Relaxed crystal structures

Y3Si4 (Cmcm), relaxed in r2SCAN:
{"group": "Cmcm", "cell": {"a": 3.995, "b": 10.528, "c": 13.698}, "sites": [["Y", "4c", 0, 0.024, 0.25], ["Y", "8f", 0, 0.3184, 0.0983], ["Si", "4a", 0, 0, 0], ["Si", "4c", 0, 0.7443, 0.25], ["Si", "8f", 0, 0.3938, 0.6068]]}

Y3Si2 (P4/mbm), relaxed in r2SCAN:
{"group": "P4/mbm", "cell": {"a": 7.503, "c": 4.238}, "sites": [["Y", "2a", 0, 0, 0], ["Y", "4h", 0.175, 0.675, 0.5], ["Si", "4g", 0.3835, 0.8835, 0]]}

Y5Si3 (I4/mcm), relaxed in PBEsol:
{"group": "I4/mcm", "cell": {"a": 7.452, "c": 13.454}, "sites": [["Y", "4c", 0, 0, 0], ["Y", "16l", 0.1731, 0.6731, 0.145], ["Si", "4a", 0, 0, 0.25], ["Si", "8h", 0.3778, 0.8778, 0]]}

Y8Si5 (I4/mcm), relaxed in r2SCAN:
{"group": "I4/mcm", "cell": {"a": 7.524, "c": 22.194}, "sites": [["Y", "8h", 0.1738, 0.6738, 0], ["Y", "8f", 0, 0, 0.0922], ["Y", "16l", 0.1732, 0.6732, 0.1833], ["Si", "4a", 0, 0, 0.25], ["Si", "16l", 0.3794, 0.8794, 0.0953]]}

Y3Si2 (Cmmm), relaxed in r2SCAN:
{"group": "Cmmm", "cell": {"a": 3.83, "b": 15.138, "c": 4.241}, "sites": [["Y", "2a", 0, 0, 0], ["Y", "4j", 0, 0.3509, 0.5], ["Si", "4i", 0, 0.1984, 0]]}
